Relaxed structures: MoTe2 on SnS2

In the stack, the two sheets are strained by up to about 3% to share a cell.

The stack (Mo7S14Sn7Te14), relaxed in r2SCAN+rVV10:
42
Lattice="9.5236 0 0 4.7618 8.2477 0 0 0 24.1776" pbc="T T F"
S 5.442 0.784 6.98
S 8.843 1.965 6.98
S 2.72 3.142 6.981
S 6.124 4.321 6.981
S 9.524 5.499 6.981
S 12.924 6.677 6.981
S 6.803 7.854 6.98
Sn 0 0 8.464
Sn 3.402 1.177 8.466
Sn 6.802 2.357 8.466
Sn 10.203 3.536 8.466
Sn 4.081 4.713 8.467
Sn 7.484 5.892 8.467
Sn 10.883 7.069 8.466
S 7.481 0.398 9.95
S 1.362 1.566 9.949
S 4.762 2.75 9.958
S 8.167 3.928 9.953
S 11.566 5.106 9.956
S 5.438 6.282 9.954
S 8.842 7.462 9.957
Te 4.392 0.954 13.603
Te 10.511 2.138 13.612
Te 7.11 3.31 13.606
Te 3.712 4.491 13.603
Te 9.832 5.669 13.602
Te 6.437 6.849 13.607
Te 12.556 8.021 13.612
Mo 0.311 0.17 15.383
Mo 6.432 1.347 15.382
Mo 3.032 2.527 15.382
Mo 9.152 3.706 15.383
Mo 5.752 4.883 15.382
Mo 11.874 6.059 15.382
Mo 8.474 7.24 15.382
Te 4.392 0.956 17.157
Te 10.514 2.134 17.157
Te 7.112 3.312 17.157
Te 3.711 4.49 17.157
Te 9.834 5.669 17.157
Te 6.432 6.847 17.157
Te 12.555 8.025 17.157
